Relaxed structures: amorphous SiO2/HfO2 with an oxide layer of 75% Be and 25% Dy

Each slab has the added oxide between SiO2 below and HfO2 above. Learned potentials melted, quenched and relaxed it. DFT then relaxed only its middle, for up to 12 steps.

A slab (Be6Dy2Hf24O105Si24), relaxed in r2SCAN:
161
Lattice="10.5 0 0 0 10.5 0 0 0 28" pbc="T T F"
O 7.79 6.24 5.265
O 4.939 6.402 5.317
O 10.41 6.859 5.256
O 6.233 4.165 5.49
O 9.533 4.225 5.596
O 2.525 7.428 5.64
O 0.733 9.463 5.627
O 2.498 0.951 5.806
Si 6.339 5.727 5.821
Si 9.263 5.832 5.848
O 10.414 1.648 5.912
O 7.831 2.153 5.887
O 5.089 1.95 6.049
Si 0.988 7.881 5.976
Si 1.001 0.464 6.253
Si 9.294 2.764 6.321
Si 6.422 2.822 6.358
Si 3.802 6.824 6.432
Si 3.625 1.691 6.717
O 2.949 3.075 7.204
O 6.349 5.993 7.427
O 4.55 7.909 7.397
O 3.467 5.588 7.466
O 9.305 6.053 7.472
O 0.857 7.606 7.578
O 1.061 4.887 7.815
O 0.977 0.293 7.859
O 9.174 3.035 7.945
O 6.599 3.22 7.945
O 7.126 8.416 7.902
O 3.947 0.714 7.95
Si 2.572 4.368 8.078
Si 5.906 7.375 8.133
Si 0.24 6.236 8.208
O 9.079 9.995 8.591
O 6.504 0.295 8.695
Si 7.905 3.385 8.922
Si 7.565 9.588 8.921
Si 0.103 10.269 9.115
Si 4.934 0.501 9.195
O 3.004 3.976 9.593
O 5.461 7.234 9.665
O 0.399 6.421 9.777
O 7.876 4.722 9.855
O 0.686 9.011 9.919
O 8.008 2.179 10.019
O 4.444 9.678 9.976
O 4.66 1.82 10.112
O 0.161 0.927 10.22
O 2.827 7.559 10.224
Si 1.235 7.618 10.502
Si 4.334 8.139 10.465
O 7.508 9.399 10.582
Si 3.554 2.888 10.682
O 2.275 2.109 11.304
Si 8.564 2.311 11.506
Si 7.923 5.064 11.478
Si 0.797 1.526 11.589
O 10.108 2.66 11.826
O 4.39 3.636 11.85
O 9.237 5.744 11.946
O 6.514 5.701 12.046
O 0.808 7.391 12.043
O 4.758 7.98 11.979
Si 7.892 9.829 12.112
O 7.737 3.545 12.234
O 8.246 0.962 12.345
O 1.402 4.766 12.547
Be 0.209 5.819 12.501
Be 5.519 6.84 12.472
O 9.146 9.014 12.61
O 0.842 0.518 12.824
Be 10.436 8.317 12.893
O 6.661 9.776 13.165
Hf 5.415 4.239 13.351
O 5.04 6.31 13.895
Be 0.353 10.273 14.035
O 0.051 5.999 14.232
O 0.555 8.713 14.293
O 6.228 2.778 14.39
Hf 1.46 4.414 14.382
O 3.736 3.961 14.593
Dy 8.711 2.093 14.665
O 0.026 3.16 14.691
Si 6.152 9.877 14.703
O 4.668 10.475 14.821
O 10.092 0.433 15.235
Si 5.903 6.786 15.171
O 6.35 8.314 15.205
O 7.04 5.638 15.298
Dy 4.524 1.999 15.464
Hf 0.478 7.23 15.624
O 7.06 0.312 15.728
O 2.113 5.991 15.924
O 5.008 6.619 16.543
O 8.431 3.026 16.73
O 2.347 3.395 16.704
O 9.474 8.261 16.709
O 1.602 8.796 16.774
O 5.36 3.872 16.926
Hf 3.555 5.033 16.96
Hf 10.446 10.082 16.981
Hf 7.555 4.849 17.065
O 9.237 5.738 17.089
Be 7.16 0.105 17.338
O 8.706 0.143 17.8
O 4.268 1.204 17.756
O 6.008 9.472 17.933
O 0.443 1.272 18.05
Be 4.629 10.249 18.139
O 6.887 1.381 18.401
Hf 8.855 2.113 18.444
Hf 1.676 2.759 18.437
O 0.632 6.506 18.442
O 7.155 6.711 18.394
Hf 9.297 7.252 18.406
Hf 5.369 7.6 18.365
Hf 5.42 2.695 18.536
O 3.566 6.53 18.475
Hf 1.986 7.893 18.497
O 3.577 3.814 18.932
O 3.725 9.189 18.905
O 0.048 3.677 18.952
O 7.208 3.874 18.951
O 0.166 9.013 18.988
O 1.899 2.659 20.581
O 5.397 2.658 20.581
O 8.898 2.658 20.583
O 1.896 7.909 20.583
O 5.398 7.909 20.585
O 8.898 7.909 20.585
O 1.901 5.184 20.775
O 5.398 5.183 20.778
O 8.899 5.182 20.781
O 1.899 10.434 20.777
O 5.401 10.433 20.777
O 8.898 10.432 20.782
Hf 0.15 4.07 21.066
Hf 3.649 4.069 21.066
Hf 7.147 4.07 21.066
Hf 0.149 9.319 21.069
Hf 3.648 9.321 21.067
Hf 7.148 9.319 21.071
Hf 1.9 1.406 22.165
Hf 5.399 1.404 22.165
Hf 8.899 1.405 22.166
Hf 1.9 6.654 22.165
Hf 5.398 6.654 22.167
Hf 8.9 6.654 22.167
O 0.149 2.696 22.536
O 3.648 2.698 22.538
O 7.145 2.696 22.537
O 0.149 7.944 22.54
O 3.645 7.948 22.537
O 7.148 7.947 22.542
O 0.149 0.257 22.592
O 3.65 0.258 22.591
O 7.148 0.257 22.596
O 0.152 5.504 22.591
O 3.649 5.507 22.594
O 7.147 5.508 22.591

A slab (Be6Dy2Hf24O105Si24), relaxed in r2SCAN:
161
Lattice="10.5 0 0 0 10.5 0 0 0 28" pbc="T T F"
O 7.074 5.351 5.298
O 8.519 3.264 5.369
O 4.987 6.878 5.458
O 9.658 9.838 5.489
O 0.181 1.954 5.637
O 0.359 4.674 5.649
O 5.812 2.971 5.736
O 2.232 6.563 5.728
O 10.15 7.222 5.66
O 7.643 7.976 5.738
O 3.707 4.437 5.772
Si 6.57 6.749 5.948
Si 7.146 3.866 5.966
Si 9.993 3.36 6.06
Si 3.713 6.039 6.12
Si 0.732 6.16 6.229
Si 9.18 8.419 6.165
Si 0.029 0.477 6.289
O 3.584 1.677 6.381
Si 4.358 3.107 6.47
O 1.559 10.446 6.497
Si 2.772 0.63 7.339
O 6.54 6.491 7.536
O 7.267 3.893 7.591
O 9.779 0.637 7.733
O 9.819 3.483 7.672
O 3.912 6.239 7.724
O 9.44 8.628 7.784
O 0.684 6.24 7.859
O 3.672 9.899 7.941
O 4.418 3.445 8.04
Si 8.556 4.02 8.546
Si 5.299 6.483 8.548
O 2.139 1.494 8.567
Si 9.726 9.904 8.81
O 8.817 5.601 8.869
O 5.242 7.964 9.142
Si 10.326 6.051 9.219
Si 4.498 9.389 9.312
Si 4.721 3.847 9.57
O 5.485 5.3 9.623
O 0.624 10.07 9.635
O 8.442 10.031 9.711
Si 1.292 1.042 9.867
O 5.634 10.363 9.905
O 8.536 3.382 10.04
O 0.358 4.79 10.127
O 0.201 2.161 10.157
O 10.302 7.335 10.207
O 3.261 4.117 10.282
Be 7.12 10.366 10.288
O 5.599 2.788 10.401
O 3.318 9.009 10.397
Si 10.038 3.503 10.678
O 2.067 1.022 11.32
O 3.223 6.49 11.517
Si 2.917 8.076 11.643
Si 3.25 4.858 11.721
O 7.496 0.491 11.818
Si 10.36 7.762 11.773
O 1.355 8.375 12.005
O 9.145 8.797 12.138
Hf 6.035 1.999 12.166
O 9.994 3.571 12.299
O 10.234 0.548 12.508
O 4.472 4.179 12.529
O 1.924 4.556 12.623
Si 8.774 10.3 12.644
Si 1.284 0.888 12.721
O 4.649 0.784 12.816
O 10.183 6.55 12.818
O 3.768 8.625 12.947
Si 0.713 3.816 13.332
O 6.926 2.857 13.628
Si 3.851 10.153 13.607
O 2.257 0.071 13.725
O 1.208 2.26 13.726
Be 4.907 4.761 13.855
O 5.281 6.235 13.938
O 8.366 10.353 14.207
Be 6.648 6.721 14.385
O 7.842 5.776 14.583
O 0.239 4.513 14.721
Hf 9.708 6.391 14.733
O 6.622 8.119 15.05
O 4.437 9.796 15.035
Be 1.264 1.54 15.238
O 4.835 3.951 15.169
Be 9.36 0.041 15.334
Dy 4.331 7.671 15.285
O 0.339 0.355 15.511
Dy 7.257 3.783 15.506
O 10.215 8.112 15.555
O 1.681 2.472 16.354
Hf 6.884 9.512 16.384
O 2.429 7.789 16.636
O 9.084 2.833 16.72
O 9.521 5.62 16.688
O 5.407 6.082 16.658
O 8.701 10.437 16.73
O 5.628 0.58 16.786
Hf 0.953 9.255 16.782
O 2.252 5.042 16.91
O 2.634 10.432 16.933
Hf 0.366 4 17.021
Hf 4.284 4.379 16.979
Be 4.226 10.132 17.299
O 6.149 3.459 17.437
O 5.085 8.692 17.389
O 7.637 8.119 17.756
Hf 9.296 1.383 18.138
Hf 2.205 1.521 18.177
O 3.772 2.835 18.213
Hf 2.077 6.585 18.212
Hf 9.187 6.84 18.249
Hf 5.634 1.77 18.343
Hf 5.9 7.015 18.301
O 0.417 7.969 18.282
O 0.465 0.173 18.511
O 0.457 2.717 18.546
O 0.421 5.448 18.742
O 4.003 5.877 18.738
O 4.05 0.368 18.802
O 7.455 0.823 18.802
O 7.489 5.769 18.788
O 2.217 1.572 20.396
O 5.722 1.568 20.396
O 9.22 1.571 20.399
O 2.217 6.822 20.398
O 5.722 6.819 20.393
O 9.223 6.82 20.393
O 2.221 4.293 20.593
O 5.721 4.291 20.586
O 9.221 4.292 20.595
O 2.22 9.544 20.595
O 5.721 9.54 20.589
O 9.22 9.543 20.59
Hf 0.469 0.158 20.882
Hf 3.971 0.156 20.878
Hf 7.471 0.158 20.88
Hf 0.471 5.408 20.881
Hf 3.971 5.407 20.877
Hf 7.471 5.406 20.876
Hf 2.22 2.82 21.982
Hf 5.72 2.821 21.979
Hf 9.22 2.82 21.985
Hf 2.219 8.071 21.983
Hf 5.721 8.069 21.979
Hf 9.22 8.069 21.979
O 7.471 6.775 22.349
O 0.47 1.526 22.357
O 3.97 1.524 22.351
O 7.471 1.525 22.355
O 0.471 3.968 22.409
O 3.971 3.966 22.404
O 7.467 3.968 22.406
O 0.468 6.775 22.356
O 3.972 6.773 22.352
O 0.467 9.218 22.407
O 3.971 9.215 22.406
O 7.469 9.217 22.406

A slab (Be6Dy2Hf24O105Si24), relaxed in r2SCAN:
161
Lattice="10.5 0 0 0 10.5 0 0 0 28" pbc="T T F"
O 1.726 0.815 5.284
O 8.563 4.352 5.338
O 8.873 7.211 5.417
O 9.904 9.843 5.405
O 4.494 1.259 5.483
O 7.326 1.817 5.608
O 9.898 2.016 5.642
O 2.766 3.223 5.665
Si 0.227 0.651 5.946
O 5.592 3.574 5.889
O 6.58 5.995 5.947
Si 2.967 1.622 5.976
Si 8.563 2.838 6.024
Si 8.208 5.837 5.994
Si 5.797 2.002 6.151
O 1.761 5.754 6.17
Si 9.53 8.482 6.233
Si 2.728 4.519 6.619
Si 5.654 4.928 6.755
O 0.451 7.987 6.787
O 4.114 5.325 6.88
Si 1.43 6.865 7.321
O 8.553 8.902 7.446
O 0.432 0.506 7.562
O 2.876 1.287 7.571
O 8.455 3.114 7.637
O 8.64 5.703 7.565
O 5.712 1.647 7.722
O 2.188 3.916 8.034
O 2.737 7.598 7.951
O 4.379 9.769 8.074
O 6.353 4.644 8.201
Si 7.969 4.474 8.411
Si 1.719 0.686 8.546
O 0.811 6.047 8.573
Si 5.367 0.421 8.747
Si 3.292 8.827 8.789
Si 8.082 9.222 8.944
O 6.681 10.021 8.864
O 1.983 9.717 9.107
Si 1.548 4.766 9.287
O 9.201 10.121 9.714
O 1.46 1.517 9.931
O 7.924 7.88 9.858
O 8.207 4.36 9.986
O 0.273 4.193 10.091
O 5 0.923 10.214
O 3.807 8.383 10.239
O 2.763 4.91 10.37
Si 9.474 4.658 10.944
Si 9.162 10.276 11.313
O 9.253 6.202 11.422
Si 8.314 7.506 11.391
Si 1.495 1.001 11.481
Si 3.232 8.911 11.659
O 2.798 0.044 11.759
O 0.125 0.181 11.897
O 7.962 0.632 11.883
Si 2.959 4.73 11.978
O 9.108 8.785 12.046
Dy 5.855 0.626 12.177
O 2.08 8.005 12.206
O 9.565 3.738 12.267
O 6.946 7.407 12.255
O 1.32 2.241 12.488
O 4.719 8.966 12.451
O 3.721 3.416 12.568
O 1.469 4.812 12.634
O 3.851 5.944 12.594
Si 0.505 3.564 13.03
Si 5.926 8.152 13.271
Be 1.698 8.008 13.718
O 5.544 1.716 14.013
O 6.542 9.45 14.016
Si 3.961 6.284 14.171
O 1.773 9.603 14.22
O 5.425 6.999 14.294
O 0.276 7.632 14.287
Dy 10.17 9.764 14.25
Hf 4.077 2.825 14.473
O 0.279 3.547 14.585
Be 2.973 10.43 14.561
O 2.881 7.357 14.657
O 2.826 1.395 15.007
O 3.763 4.939 15.096
O 4.162 9.684 15.225
Be 5.692 9.926 15.26
Be 9.838 7.189 15.354
O 8.875 8.471 15.544
O 9.778 1.357 15.623
Be 0.364 2.567 15.704
O 9.754 6.088 16.507
Hf 2.879 8.452 16.457
O 4.168 2.949 16.628
O 6.52 10.172 16.63
O 1.573 2.979 16.708
O 1.41 10.058 16.741
O 7.073 3.314 16.763
O 1.911 6.532 16.929
Hf 8.386 1.689 17.017
Hf 2.7 4.665 17.04
O 7.207 6.671 17.146
Hf 2.745 1.293 17.248
O 4.416 7.468 17.182
Hf 7.985 8.644 17.248
Hf 8.334 4.912 17.409
O 3.719 9.933 17.71
O 9.529 3.034 17.83
O 8.946 10.47 17.869
Hf 5.52 3.184 18.239
O 4.301 4.923 18.263
Hf 0.388 6.603 18.318
Hf 5.609 6.593 18.382
O 9.575 8.166 18.36
Hf 0.345 9.958 18.421
Hf 5.46 10.386 18.437
O 6.838 1.506 18.737
O 4.283 1.598 18.654
O 1.472 1.181 18.824
O 1.435 4.739 18.779
O 1.569 8.342 18.842
O 6.511 8.531 18.847
O 6.787 4.834 18.863
Be 10.447 3.817 18.977
O 9.495 5.16 18.963
O 0.334 3.178 20.497
O 5.584 3.178 20.503
O 0.332 6.679 20.498
O 5.582 6.68 20.503
O 0.332 10.177 20.498
O 5.581 10.178 20.504
O 2.863 3.179 20.697
O 8.111 3.179 20.7
O 2.861 6.678 20.697
O 8.109 6.681 20.701
O 2.86 10.179 20.698
O 8.109 10.179 20.701
Hf 1.749 1.429 20.981
Hf 6.998 1.43 20.989
Hf 1.75 4.927 20.982
Hf 7 4.929 20.987
Hf 1.748 8.428 20.982
Hf 6.996 8.43 20.99
Hf 4.335 3.177 22.087
Hf 9.587 3.178 22.085
Hf 4.333 6.677 22.087
Hf 9.585 6.679 22.085
Hf 4.332 10.178 22.088
Hf 9.585 10.178 22.085
O 0.38 1.429 22.453
O 3.188 1.429 22.51
O 5.629 1.428 22.46
O 8.44 1.429 22.513
O 0.381 4.926 22.453
O 3.189 4.928 22.511
O 5.63 4.928 22.457
O 8.441 4.931 22.512
O 0.38 8.429 22.456
O 3.187 8.428 22.509
O 5.628 8.428 22.462
O 8.44 8.431 22.514

A slab (Be6Dy2Hf24O105Si24), relaxed in r2SCAN:
161
Lattice="10.5 0 0 0 10.5 0 0 0 28" pbc="T T F"
O 9.453 1.031 5.482
O 2.692 1.472 5.495
O 0.976 9.902 5.474
O 3.265 4.152 5.717
O 4.354 6.725 5.74
O 9.105 8.671 5.681
O 3.424 9.337 5.667
O 8.498 3.562 5.864
Si 9.963 10.041 5.994
O 0.69 3.065 6.113
Si 2.359 10.477 6.089
Si 2.338 2.895 6.245
O 5.934 4.643 6.152
O 8.193 6.123 6.208
Si 9.647 2.476 6.277
Si 4.397 5.188 6.355
Si 4.208 8.184 6.487
Si 7.524 4.675 6.592
Si 8.807 7.499 6.814
O 5.645 8.907 6.766
O 9.979 10.101 7.616
O 2.252 0.192 7.721
O 10.143 7.243 7.677
O 9.347 2.107 7.84
O 2.799 2.696 7.801
O 3.351 7.867 7.84
O 3.961 5.355 7.924
O 7.769 8.031 7.921
O 7.481 0.161 7.968
Si 6.704 9.219 7.951
O 7.533 4.379 8.179
Si 9.003 0.622 8.397
Si 2.952 1.328 8.666
Si 3.072 6.487 8.676
O 1.5 6.109 8.809
O 4.458 0.77 8.93
Si 0.047 6.711 9.144
O 5.925 9.151 9.367
O 9.373 5.705 9.582
Si 7.942 4.929 9.682
O 9.047 0.502 9.995
O 2.402 1.647 10.121
O 3.722 6.535 10.126
Si 4.835 10.119 10.056
O 0.361 7.732 10.411
O 8.131 3.597 10.531
O 6.889 5.903 10.539
O 3.539 9.183 10.452
O 0.081 2.45 10.778
Si 1.617 2.524 11.202
Si 3.753 7.742 11.161
Si 9.621 1.264 11.292
O 5.383 0.104 11.502
O 1.838 4.119 11.505
O 5.23 7.689 11.815
Si 0.814 7.416 11.943
Si 6.479 6.61 11.966
O 0.119 0.259 12.069
Si 7.91 3.358 12.143
O 2.48 7.405 12.161
O 6.368 3.146 12.332
O 8.606 1.88 12.358
O 0.074 6.064 12.424
Be 0.875 4.777 12.641
O 2.167 2.013 12.658
O 7.796 7.261 12.675
Be 2.542 3.591 12.927
Be 5.224 2.645 13.046
O 8.595 4.531 12.986
O 4.047 3.725 13.139
O 5.855 5.689 13.145
O 0.466 8.482 13.087
Si 5.127 10.319 13.096
Be 8.936 6.013 13.247
O 3.618 9.774 13.494
Si 10.484 9.977 13.459
O 4.989 1.311 13.735
O 1.537 4.223 13.926
O 6.198 9.423 13.893
O 8.959 9.946 13.925
Si 4.801 4.883 14.035
Dy 2.884 1.175 14.54
Hf 7.873 8.478 14.549
O 3.687 5.869 14.662
O 8.99 6.743 14.714
Dy 2.907 8.003 14.672
O 0.973 10.424 14.671
O 1.319 6.56 14.935
Be 2.121 5.222 14.99
O 5.473 3.892 15.104
Hf 10.368 6.845 16.181
O 9.491 8.747 16.261
O 4.134 8.868 16.319
O 4.414 1.376 16.443
O 6.96 8.665 16.427
O 2.028 4.569 16.474
O 6.959 1.396 16.643
O 1.812 1.537 16.55
O 9.793 1.548 16.593
O 9.783 4.86 16.553
O 1.569 8.497 16.602
Hf 0.404 10.28 16.832
Hf 5.814 3.091 16.855
Hf 5.614 10.206 16.936
Hf 0.426 3.227 17.002
O 6.656 5.058 17.047
Be 5.872 6.251 17.692
O 4.348 6.527 17.807
Hf 3.022 8.463 18.044
Hf 3.133 1.492 18.118
Hf 8.377 1.476 18.129
O 4.239 3.351 18.084
Hf 8.373 5.004 18.134
O 9.392 6.825 18.081
Hf 8.257 8.535 18.075
Hf 2.999 5.061 18.15
O 9.494 10.2 18.333
O 9.502 3.249 18.447
O 4.261 10.233 18.442
O 1.729 10.27 18.485
O 7.02 3.131 18.585
O 1.709 3.195 18.614
O 1.859 6.724 18.585
O 6.915 6.887 18.637
O 6.935 10.199 18.574
O 2.897 1.493 20.245
O 8.148 1.492 20.246
O 2.897 4.986 20.243
O 8.146 4.989 20.248
O 2.895 8.492 20.24
O 8.145 8.49 20.245
O 0.369 1.495 20.441
O 5.619 1.488 20.434
O 0.367 4.99 20.439
O 5.618 4.984 20.439
O 0.367 8.492 20.441
O 5.617 8.486 20.437
Hf 1.486 3.243 20.729
Hf 6.737 3.237 20.727
Hf 1.481 6.74 20.724
Hf 6.732 6.736 20.728
Hf 1.483 10.243 20.727
Hf 6.734 10.238 20.727
Hf 4.151 1.486 21.828
Hf 9.4 1.492 21.832
Hf 4.148 4.984 21.828
Hf 9.399 4.989 21.832
Hf 4.146 8.486 21.826
Hf 9.396 8.489 21.831
O 2.856 3.241 22.204
O 8.105 3.24 22.204
O 2.852 6.741 22.196
O 8.101 6.743 22.203
O 2.853 10.238 22.2
O 5.295 10.236 22.25
O 8.102 10.24 22.203
O 0.048 3.243 22.257
O 5.298 3.233 22.253
O 0.044 6.739 22.253
O 5.293 6.734 22.252
O 0.044 10.242 22.252

A slab (Be6Dy2Hf24O105Si24), relaxed in r2SCAN:
161
Lattice="10.5 0 0 0 10.5 0 0 0 28" pbc="T T F"
O 9.097 1.572 5.238
O 8.231 4.339 5.326
O 7.171 6.848 5.328
O 8.261 9.441 5.384
O 0.413 10.182 5.627
Si 9.341 0.075 5.889
Si 8.939 3.014 6.03
O 5.529 4.785 5.998
Si 7.1 5.345 6.008
Si 7.196 8.347 6.016
O 5.653 8.899 6.034
O 3.192 10.084 5.979
O 5.599 0.946 6.212
O 10.487 3.394 6.541
O 2.897 3.779 6.451
Si 4.717 10.113 6.599
Si 1.708 10.411 6.611
O 1.726 1.472 7.05
O 7.702 2.66 7.053
Si 1.526 3.075 7.115
Si 4.393 4.19 7.057
Si 6.295 1.896 7.351
O 9.164 0.213 7.507
O 7.702 8.119 7.545
O 7.541 5.536 7.568
O 5.116 2.912 7.753
O 1.435 9.415 7.867
O 4.487 10.1 8.208
O 4.138 5.215 8.29
O 6.744 0.899 8.542
Si 7.386 6.855 8.512
O 1.603 3.578 8.648
Si 8.28 0.438 8.827
O 5.848 6.997 9.011
O 8.99 1.813 9.344
Si 1.487 9.148 9.469
Si 4.83 5.899 9.573
O 1.225 7.544 9.68
O 8.365 6.878 9.8
Si 4.31 10.062 9.789
O 8.43 9.797 9.918
O 2.994 9.201 10.086
O 3.939 1.077 10.21
Si 1.401 3.682 10.251
O 5.856 4.96 10.419
O 0.568 10.091 10.355
O 3.637 6.438 10.527
O 5.536 9.502 10.636
O 1.281 5.223 10.663
Si 2.03 6.63 10.729
Si 9.149 2.298 10.843
Be 9.63 10.124 10.795
O 0.099 2.982 10.865
O 2.694 3.143 11.09
O 7.886 3.26 11.193
Si 3.83 2.073 11.429
Si 8.493 7.188 11.397
Si 6.491 3.986 11.504
O 5.338 2.76 11.566
O 9.165 0.942 11.79
O 9.779 8.173 11.904
O 7.186 7.941 11.965
O 8.835 5.799 12.102
Si 6.055 9.11 12.128
O 1.793 7.183 12.281
O 6.663 10.478 12.813
O 3.704 1.391 12.921
Be 8.128 0.569 12.964
O 6.516 4.499 13.038
Si 0.424 7.77 13.014
O 4.843 8.491 12.989
Be 9.824 5.348 13.116
O 0.026 4.025 13.328
Dy 5.74 2.228 13.694
Be 0.19 10.351 13.695
O 0.955 1.243 13.77
O 1.043 9.069 13.76
O 7.82 1.919 13.942
O 4.339 4.173 14.02
Be 5.51 5.182 13.997
O 10.345 6.623 14.087
O 9.192 10.234 14.07
Si 0.602 2.83 14.151
Dy 3.464 7.743 14.34
O 2.13 3.152 14.716
O 2.325 5.83 14.77
Hf 2.871 0.991 14.855
Si 3.102 4.47 15.019
O 5.325 6.295 15.09
Hf 8.708 1.035 15.436
O 10.056 2.613 15.385
O 3.542 9.696 15.384
O 4.59 1.834 15.493
Hf 0.199 6.154 16.216
O 3.768 4.495 16.543
O 1.902 1.3 16.632
Be 4.281 9.427 16.735
O 7.171 0.945 16.767
O 1.548 7.423 16.766
O 6.299 4.006 17.028
O 1.251 4.415 16.961
O 9.228 7.203 17.017
O 9.776 0.835 17.145
Hf 5.294 5.89 17.073
O 9.284 4.506 17.186
O 4.34 7.926 17.153
Hf 5.433 2.036 17.349
Hf 0.042 2.777 17.41
O 4.42 0.172 17.673
Hf 2.663 0.827 18.429
Hf 7.801 4.123 18.424
Hf 2.689 4.324 18.417
Hf 2.637 7.582 18.404
O 3.897 2.59 18.498
Hf 8.313 0.613 18.573
O 4.003 5.883 18.625
Hf 8.273 8 18.583
O 6.928 6.069 18.654
O 9.138 2.561 18.83
O 6.899 9.448 18.811
O 1.412 2.535 18.946
O 1.98 9.467 18.863
O 9.443 9.475 18.924
O 6.676 2.343 18.978
O 1.471 5.987 19.023
O 2.672 0.728 20.599
O 7.924 0.736 20.606
O 2.674 4.232 20.6
O 7.924 4.226 20.605
O 2.674 7.73 20.604
O 7.923 7.731 20.605
O 0.145 0.73 20.794
O 5.396 0.732 20.795
O 0.147 4.232 20.797
O 5.396 4.23 20.798
O 0.145 7.731 20.798
O 5.397 7.73 20.799
Hf 1.261 2.481 21.081
Hf 6.514 2.481 21.091
Hf 1.262 5.982 21.086
Hf 6.511 5.979 21.088
Hf 1.261 9.481 21.085
Hf 6.511 9.482 21.086
Hf 3.925 0.729 22.184
Hf 9.177 0.73 22.189
Hf 3.924 4.228 22.187
Hf 9.177 4.229 22.19
Hf 3.926 7.729 22.188
Hf 9.176 7.73 22.188
O 2.631 2.481 22.554
O 5.072 2.478 22.613
O 7.882 2.483 22.568
O 10.325 2.479 22.61
O 2.631 5.981 22.561
O 5.072 5.979 22.613
O 7.882 5.982 22.561
O 10.323 5.98 22.612
O 2.631 9.484 22.559
O 5.072 9.48 22.61
O 7.881 9.484 22.559
O 10.323 9.481 22.612

A slab (Be6Dy2Hf24O105Si24), relaxed in r2SCAN:
161
Lattice="10.5 0 0 0 10.5 0 0 0 28" pbc="T T F"
O 8.393 4.509 5.094
O 8.244 7.063 5.084
O 7.973 9.884 5.169
O 0.347 5.81 5.305
O 7.394 2.097 5.436
O 5.726 4.216 5.569
O 3.001 4.612 5.598
Si 9.213 5.822 5.62
O 9.852 1.128 5.772
Si 8.248 0.815 5.945
Si 7.237 3.66 5.873
Si 8.273 8.459 5.926
O 0.649 3.451 6.016
Si 1.443 4.853 6.109
O 4.195 2.248 6.205
Si 4.308 3.884 6.292
O 9.821 8.393 6.362
Si 0.405 1.994 6.653
O 1.873 1.411 6.903
O 9.158 5.789 7.247
O 1.326 9.439 7.172
Si 3.43 1.327 7.293
O 7.431 8.527 7.341
O 3.8 10.243 7.397
O 7.784 0.582 7.499
O 7.485 3.846 7.486
O 1.698 5.361 7.639
Si 0.031 8.687 7.765
O 4.382 4.26 7.896
O 10.147 2.132 8.048
O 3.086 7.684 7.96
Si 2.68 9.255 8.02
Si 8.338 4.94 8.344
Si 7.905 9.722 8.38
Si 1.965 6.646 8.578
O 0.535 7.417 8.635
O 9.495 9.501 8.709
O 3.798 1.893 8.765
Si 4.204 3.396 9.27
O 9.436 4.146 9.382
O 7.37 5.706 9.369
O 2.355 9.958 9.474
Si 10.122 2.57 9.597
O 7.2 9.582 9.816
O 5.652 3.603 9.989
O 1.062 1.906 10.054
O 2.334 6.31 10.075
O 3.043 3.868 10.272
Si 6.266 5.047 10.457
Si 1.867 0.568 10.565
O 9.124 1.899 10.685
O 5.144 6.101 10.779
Si 2.219 5.017 11.069
O 9.02 7.962 11.065
Si 7.835 9.004 11.241
Dy 9.316 5.845 11.31
O 0.703 4.706 11.401
O 3.067 1.135 11.509
O 0.901 10.153 11.521
O 7.281 4.781 11.688
Be 4.314 6.403 11.977
O 6.689 8.222 12.09
O 8.126 10.405 12.102
Si 8.875 1.347 12.197
O 3.046 5.557 12.366
O 4.829 10.194 12.872
Si 3.613 0.709 12.985
O 8.203 2.467 13.131
Si 0.754 10.263 13.127
O 10.209 1.081 13.226
O 4.629 7.194 13.283
O 9.162 5.541 13.39
Si 6.167 7.711 13.535
O 2.259 0.057 13.734
Hf 7.144 4.643 13.735
Be 6.048 10.287 13.745
O 0.043 9.032 13.876
O 4.186 1.881 13.952
O 5.081 4.533 14.098
Be 10.472 5.256 14.102
O 6.934 6.516 14.253
O 10.491 3.745 14.518
Hf 3.317 5.859 14.472
O 6.4 8.968 14.532
O 6.556 0.886 14.709
O 1.273 5.882 14.719
Be 4.242 3.322 14.777
O 2.717 3.777 14.846
Hf 9.191 2.21 15.049
Be 5.289 1.631 15.071
O 7.7 3.578 15.295
O 2.879 7.683 15.414
Si 1.274 3.595 15.525
O 8.907 0.226 15.698
Hf 9.984 8.985 15.786
O 0.896 2.031 15.885
O 5.058 2.743 16.077
O 1.123 9.927 16.267
Hf 6.989 10.078 16.288
Hf 3.057 9.374 16.387
O 4.875 10.218 16.478
O 3.558 5.485 16.554
O 10.439 7.371 16.842
O 0.984 4.457 16.908
O 8.123 8.505 16.955
O 9.122 2.607 17.128
Hf 1.785 6.51 17.058
Dy 6.904 3.223 17.296
O 6.765 1.013 17.633
Hf 0.945 1.068 17.692
O 2.874 0.683 17.808
O 8.179 5.152 17.774
O 3.025 8.209 17.946
Hf 9.907 4.064 18.33
Hf 8.683 7.024 18.333
Hf 4.831 0.815 18.357
Hf 3.997 4.904 18.475
O 10.482 10.133 18.595
O 5.122 2.875 18.774
O 2.353 5.859 18.872
O 10.35 5.964 18.913
O 5.069 6.455 18.853
O 0.682 2.561 18.991
Be 4.285 8.069 19.012
O 5.19 9.504 19.139
O 7.409 6.991 19.911
O 9.624 8.009 20.089
O 9.134 3.873 20.242
O 3.981 4.385 20.464
Hf 10.406 9.915 20.538
O 3.998 1.006 20.624
O 6.612 1.004 20.573
O 9.319 1.108 20.601
O 6.509 4.451 20.582
O 4.048 7.855 20.588
O 1.227 4.478 20.807
Hf 0.557 6.474 20.789
Hf 5.488 2.732 20.959
Hf 5.594 6.265 20.989
O 1.298 0.819 21.131
Hf 0.156 2.676 21.066
O 1.32 8.423 21.337
Hf 5.395 9.945 21.302
Hf 8.169 7.687 21.661
O 6.194 8.213 21.791
Hf 8.081 4.379 21.985
O 9.473 6.111 21.997
Hf 7.948 1.065 22.138
Hf 2.774 4.481 22.109
O 8.909 9.586 22.1
Hf 3.014 7.828 22.246
Hf 2.874 1.201 22.27
O 4.121 2.802 22.5
O 6.842 2.817 22.468
O 4.199 6.093 22.509
O 7.043 6.053 22.487
O 9.317 2.735 22.619
O 1.745 6.236 22.55
O 1.643 2.811 22.672
O 3.575 9.782 22.695
O 6.332 0.122 22.877
